Relaxed structures: AlSb/Hg0.0625Zn0.9375Te on AlSb(110)

Each layer is strained to the substrate's lattice, and an alloy is one quasirandom cell.

Bulk Hg0.0625Zn0.9375Te, strained in its (110) plane (Hg0.0625Zn0.9375Te), relaxed in r2SCAN+rVV10:
{"group": "Pm", "cell": {"a": 8.596, "b": 8.719, "c": 12.33, "beta": 90.0}, "sites": [["Hg", "1a", 0.1254, 0, 0.9988], ["Te", "1a", 0.3747, 0, 0.6256], ["Te", "1a", 0.3869, 0, 0.1332], ["Te", "1a", 0.8636, 0, 0.133], ["Te", "1a", 0.8747, 0, 0.6257], ["Te", "1b", 0.3748, 0.5, 0.1257], ["Te", "1b", 0.376, 0.5, 0.6231], ["Te", "1b", 0.8733, 0.5, 0.6231], ["Te", "1b", 0.8749, 0.5, 0.1256], ["Te", "2c", 0.125, 0.2621, 0.8678], ["Te", "2c", 0.1255, 0.25, 0.3757], ["Te", "2c", 0.6249, 0.25, 0.8755], ["Te", "2c", 0.6256, 0.2511, 0.3776], ["Zn", "1a", 0.1245, 0, 0.4997], ["Zn", "1a", 0.6246, 0, 0.5002], ["Zn", "1a", 0.6248, 0, 0.999], ["Zn", "1b", 0.1244, 0.5, 0.4988], ["Zn", "1b", 0.1246, 0.5, 0.0002], ["Zn", "1b", 0.6245, 0.5, 0.4991], ["Zn", "1b", 0.6245, 0.5, 0.9996], ["Zn", "2c", 0.3771, 0.2526, 0.2518], ["Zn", "2c", 0.3776, 0.2518, 0.7473], ["Zn", "2c", 0.8721, 0.252, 0.7473], ["Zn", "2c", 0.8743, 0.2525, 0.2517]]}

A superlattice of the two layers (32 Al, 2 Hg, 32 Sb, 32 Te and 30 Zn atoms), relaxed in r2SCAN:
128
Lattice="8.7186 0 0 0 12.33 0 0 0 34.6292" pbc="T T T"
Al 0 0.019 1.141
Al 4.359 0.019 1.125
Sb 2.18 4.664 1.067
Sb 6.539 4.664 1.068
Al 0 6.185 1.12
Al 4.359 6.186 1.123
Sb 2.179 10.83 1.074
Sb 6.539 10.83 1.074
Sb 0 1.627 3.262
Sb 4.359 1.624 3.256
Al 2.18 3.17 3.266
Al 6.538 3.17 3.266
Sb 0 7.786 3.254
Sb 4.359 7.785 3.255
Al 2.181 9.33 3.268
Al 6.538 9.33 3.268
Al 0 0.074 5.431
Al 4.359 0.075 5.435
Sb 2.18 4.701 5.45
Sb 6.538 4.701 5.45
Al 0 6.241 5.435
Al 4.359 6.24 5.433
Sb 2.18 10.863 5.451
Sb 6.539 10.863 5.451
Sb 0 1.623 7.6
Sb 4.359 1.618 7.616
Al 2.181 3.16 7.626
Al 6.538 3.16 7.626
Sb 0 7.78 7.617
Sb 4.359 7.78 7.61
Al 2.18 9.32 7.628
Al 6.538 9.32 7.628
Al 0 0.073 9.763
Al 4.359 0.074 9.793
Sb 2.18 4.699 9.807
Sb 6.538 4.699 9.807
Al 0 6.241 9.798
Al 4.359 6.242 9.789
Sb 2.179 10.865 9.803
Sb 6.54 10.865 9.803
Sb 0 1.608 11.934
Sb 4.359 1.61 11.976
Al 2.179 3.15 11.981
Al 6.54 3.15 11.981
Sb 0 7.784 11.977
Sb 4.359 7.802 11.951
Al 2.176 9.332 11.989
Al 6.543 9.332 11.989
Al 0 0.063 14.101
Sb 2.189 4.718 14.145
Sb 6.529 4.718 14.145
Al 4.359 6.259 14.117
Al 4.359 0.082 14.165
Al 0 6.252 14.162
Sb 2.184 10.859 14.186
Sb 6.535 10.859 14.186
Sb 0 1.714 16.173
Al 2.225 3.145 16.292
Al 6.494 3.145 16.292
Sb 4.359 7.698 16.341
Al 2.195 9.234 16.309
Al 6.523 9.234 16.309
Sb 4.359 1.565 16.375
Sb 0 7.734 16.369
Hg 0 0.076 18.315
Zn 0 6.167 18.446
Zn 4.359 6.159 18.442
Te 2.178 4.588 18.541
Te 6.541 4.588 18.541
Te 2.261 10.673 18.545
Te 6.458 10.673 18.545
Zn 4.359 12.317 18.452
Te 4.359 1.455 20.675
Zn 2.194 2.99 20.69
Zn 6.525 2.99 20.69
Te 0 7.619 20.679
Te 4.359 7.598 20.682
Zn 2.191 9.116 20.693
Zn 6.527 9.116 20.693
Te 0 1.526 20.754
Te 2.19 4.568 22.813
Te 6.529 4.568 22.813
Zn 0 6.075 22.826
Zn 4.359 6.07 22.824
Te 2.18 10.708 22.816
Te 6.539 10.708 22.816
Zn 0 12.233 22.824
Zn 4.359 12.236 22.825
Te 0 1.551 24.883
Zn 2.195 9.133 24.947
Zn 6.523 9.133 24.947
Te 4.359 1.465 24.971
Zn 2.2 3.018 24.955
Zn 6.519 3.018 24.955
Te 0 7.631 24.97
Te 4.359 7.602 24.962
Te 2.179 4.55 27.115
Te 6.539 4.55 27.115
Zn 0 6.077 27.114
Zn 4.359 6.069 27.119
Te 2.285 10.62 27.12
Te 6.434 10.62 27.12
Zn 4.359 12.251 27.119
Hg 0 12.24 27.154
Te 4.359 1.476 29.269
Zn 2.205 3.034 29.285
Zn 6.514 3.034 29.285
Te 0 7.627 29.271
Te 4.359 7.592 29.292
Zn 2.197 9.125 29.286
Zn 6.522 9.125 29.286
Te 0 1.576 29.407
Te 2.185 4.569 31.43
Te 6.534 4.569 31.43
Zn 0 6.075 31.419
Zn 4.359 6.071 31.441
Te 2.179 10.718 31.397
Te 6.539 10.718 31.397
Zn 0 12.233 31.44
Zn 4.359 12.234 31.408
Te 4.359 1.515 33.535
Te 0 7.693 33.537
Te 4.359 7.7 33.546
Te 0 1.512 33.562
Zn 2.179 3.084 33.63
Zn 6.54 3.084 33.63
Zn 2.179 9.269 33.625
Zn 6.54 9.269 33.625
